Relaxed structures: Fd-3m TiW(100) [bcc (100)] on I4/mcm W5Si3(100)

5 cells of TiW(100) on 2 of W5Si3(100), with [031] along [010]; the film is strained by −1.8% and −4.3% in the plane and +3.7% along its normal. The learned potential PET-MAD placed the film on the substrate, for up to three pairs of terminations. DFT then relaxed up to 6 Å on each side of the interface, with the rest of the substrate held and the rest of the film rigid, and the same atoms of each slab alone.

The interface (36 Si, 40 Ti and 100 W atoms), relaxed in r2SCAN+rVV10:
176
Lattice="0 9.5955 0 -9.8506 0 0 0 0 40.32" pbc="T T F"
W -9.848 4.175 6.584
W -4.922 4.175 6.584
W -7.385 5.421 6.583
W -2.46 5.421 6.583
Si -7.386 2.991 7.228
Si -2.46 2.991 7.228
Si -9.845 6.6 7.226
Si -4.919 6.6 7.226
W -9.848 2.219 8.252
W -4.922 2.219 8.252
W -7.387 7.379 8.253
W -2.462 7.379 8.253
Si -8.621 0.002 8.604
Si -6.157 0.003 8.606
Si -3.696 0.002 8.604
Si -1.231 0.003 8.606
W -8.617 4.798 8.97
W -6.155 4.795 8.969
W -3.692 4.798 8.97
W -1.23 4.795 8.969
W -7.389 2.121 9.618
W -2.464 2.121 9.618
W -9.85 7.479 9.613
W -4.924 7.479 9.613
Si -9.848 3.16 10.562
Si -4.923 3.16 10.562
Si -7.383 6.436 10.562
Si -2.458 6.436 10.562
W -4.928 0.663 10.969
W -0.002 0.663 10.969
W -7.386 8.934 10.966
W -2.461 8.934 10.966
W -7.388 4.06 11.564
W -2.462 4.06 11.564
W -9.849 5.538 11.56
W -4.924 5.538 11.56
Si -7.388 1.61 12.079
Si -2.463 1.61 12.079
Si -4.925 7.986 12.079
Si 0 7.986 12.079
W -4.925 2.653 12.964
W 0 2.653 12.964
W -7.388 6.943 12.964
W -2.463 6.943 12.964
W -8.619 0 13.689
W -6.157 0 13.689
W -3.694 0 13.689
W -1.231 0 13.689
Si -8.619 4.798 13.689
Si -6.157 4.798 13.689
Si -3.694 4.798 13.689
Si -1.231 4.798 13.689
W -7.388 2.653 14.414
W -2.463 2.653 14.414
W -4.925 6.943 14.414
W 0 6.943 14.414
Si -9.848 1.594 15.265
Si -4.932 1.608 15.314
Si -7.38 7.991 15.299
Si -2.463 7.997 15.263
W -0.011 4.044 15.823
W -4.904 4.061 15.834
W -7.399 5.525 15.822
W -2.441 5.521 15.82
W -7.377 0.683 16.401
W -2.481 0.698 16.372
W -9.842 8.902 16.371
W -4.926 8.916 16.397
Si -7.318 3.147 16.843
Si -4.95 6.437 16.837
Si -2.482 3.161 16.908
Si -9.831 6.417 16.882
W -0.022 2.091 17.684
W -7.408 7.445 17.745
W -2.446 7.486 17.668
W -4.904 2.158 17.788
W -8.601 4.711 18.416
W -6.139 4.805 18.448
W -1.211 4.793 18.469
W -3.666 4.889 18.452
Si -1.249 9.563 18.637
Si -3.681 0.05 18.731
Si -8.636 9.523 18.674
Si -6.175 0.024 18.8
W -4.929 7.541 19.108
W -7.445 2.093 19.156
W -0.024 7.404 19.244
W -2.416 2.143 19.281
Si -2.512 6.873 20.036
Si -0.029 2.839 20.062
Si -7.531 6.491 20.132
Si -4.628 3.18 20.183
W -7.142 3.865 20.832
W -5.142 5.762 20.836
W -9.684 5.122 20.967
Ti -0.13 0.21 21.116
W -2.56 4.682 21.073
Ti -5.924 1.305 21.814
Ti -1.912 2.554 22.006
W -2.956 0.189 22.12
W -0.893 7.012 22.122
W -6.476 8.07 22.156
W -8.812 2.441 22.336
Ti -3.64 7.254 22.305
W -4.768 4.027 22.612
Ti -7.646 5.547 22.602
Ti -7.816 0.362 23.677
Ti -0.101 4.381 23.714
W -0.76 1.295 23.913
Ti -3.893 2.131 23.943
W -8.785 7.413 23.913
W -4.844 9.091 23.91
W -6.839 3.276 23.967
W -2.777 5.223 23.959
Ti -5.667 6.237 23.977
Ti -1.817 8.294 23.974
Ti -8.766 2.396 25.485
W -1.861 3.284 25.525
Ti -0.861 6.235 25.511
Ti -6.819 8.13 25.521
Ti -2.841 0.448 25.576
W -5.864 1.377 25.576
Ti -4.84 4.235 25.563
W -7.795 5.271 25.554
W -3.806 7.176 25.579
W -9.709 9.124 25.675
W -7.767 0.463 27.234
Ti -0.883 1.447 27.206
W -3.838 2.358 27.201
Ti -6.805 3.331 27.18
W -9.756 4.297 27.181
Ti -2.84 5.229 27.161
W -5.804 6.21 27.203
Ti -8.755 7.154 27.2
W -1.867 8.122 27.216
Ti -4.824 9.08 27.185
W -2.849 0.452 28.83
Ti -5.806 1.41 28.834
W -8.759 2.371 28.83
Ti -1.865 3.329 28.834
W -4.819 4.29 28.83
Ti -7.776 5.248 28.834
W -0.878 6.209 28.83
Ti -3.836 7.167 28.834
W -6.789 8.128 28.83
Ti -9.746 9.087 28.834
Ti -7.773 0.451 30.485
W -0.878 1.41 30.455
Ti -3.833 2.37 30.485
W -6.789 3.329 30.455
Ti -9.744 4.29 30.485
W -2.849 5.248 30.455
Ti -5.803 6.209 30.485
W -8.759 7.167 30.455
Ti -1.863 8.128 30.485
W -4.819 9.086 30.455
Ti -2.848 0.448 32.108
W -5.802 1.409 32.099
Ti -8.758 2.367 32.108
W -1.862 3.328 32.099
Ti -4.818 4.286 32.108
W -7.773 5.247 32.099
Ti -0.878 6.205 32.108
W -3.832 7.166 32.099
Ti -6.788 8.124 32.108
W -9.743 9.085 32.099
W -7.765 0.452 33.527
W -3.825 2.371 33.527
W -9.735 4.29 33.527
W -5.795 6.21 33.527
W -1.855 8.129 33.527
Ti -0.881 1.409 33.789
Ti -6.792 3.328 33.789
Ti -2.852 5.247 33.789
Ti -8.762 7.167 33.789
Ti -4.822 9.086 33.789

The strained slab of Fd-3m TiW(100) [bcc (100)] alone (40 Ti and 40 W atoms), relaxed in r2SCAN+rVV10:
80
Lattice="0 9.5955 0 -9.8506 0 0 0 0 25.6" pbc="T T F"
Ti -5.77 1.391 7.06
Ti -1.831 3.309 7.06
Ti -7.74 5.228 7.06
Ti -3.8 7.147 7.06
Ti -9.711 9.066 7.061
W -2.811 0.433 7.296
W -8.72 2.353 7.296
W -4.779 4.269 7.295
W -0.84 6.188 7.296
W -6.75 8.107 7.296
Ti -7.737 0.432 8.691
W -0.841 1.392 8.711
Ti -3.797 2.351 8.694
W -6.752 3.311 8.712
Ti -9.708 4.27 8.693
W -2.812 5.23 8.712
Ti -5.767 6.189 8.693
W -8.722 7.149 8.711
Ti -1.827 8.108 8.692
W -4.782 9.068 8.712
Ti -2.811 0.432 10.318
W -5.767 1.392 10.328
Ti -8.721 2.351 10.318
W -1.826 3.311 10.328
Ti -4.781 4.271 10.319
W -7.737 5.23 10.328
Ti -0.841 6.19 10.318
W -3.797 7.149 10.328
Ti -6.752 8.109 10.318
W -9.707 9.068 10.327
W -7.737 0.433 11.999
Ti -0.84 1.392 11.989
W -3.797 2.352 11.999
Ti -6.751 3.312 11.989
W -9.707 4.271 11.999
Ti -2.811 5.231 11.989
W -5.767 6.19 11.999
Ti -8.721 7.15 11.989
W -1.827 8.109 11.999
Ti -4.781 9.069 11.989
W -2.811 0.433 13.614
Ti -5.768 1.392 13.618
W -8.721 2.352 13.614
Ti -1.827 3.311 13.618
W -4.781 4.271 13.614
Ti -7.738 5.23 13.618
W -0.84 6.19 13.614
Ti -3.797 7.149 13.618
W -6.751 8.11 13.614
Ti -9.708 9.068 13.618
W -0.841 1.391 15.239
W -6.751 3.31 15.239
W -2.811 5.229 15.239
W -8.721 7.149 15.239
W -4.781 9.068 15.239
Ti -7.735 0.433 15.269
Ti -3.795 2.352 15.269
Ti -9.706 4.271 15.269
Ti -5.765 6.19 15.269
Ti -1.825 8.109 15.269
Ti -2.81 0.429 16.892
W -5.764 1.391 16.884
Ti -8.72 2.349 16.892
W -1.824 3.31 16.884
Ti -4.78 4.268 16.892
W -7.735 5.229 16.884
Ti -0.84 6.187 16.892
W -3.794 7.148 16.884
Ti -6.75 8.106 16.892
W -9.705 9.067 16.884
W -7.727 0.434 18.311
W -3.787 2.353 18.311
W -9.697 4.272 18.311
W -5.757 6.191 18.311
W -1.817 8.11 18.311
Ti -0.843 1.391 18.574
Ti -6.754 3.31 18.574
Ti -2.813 5.229 18.574
Ti -8.724 7.148 18.574
Ti -4.784 9.067 18.574
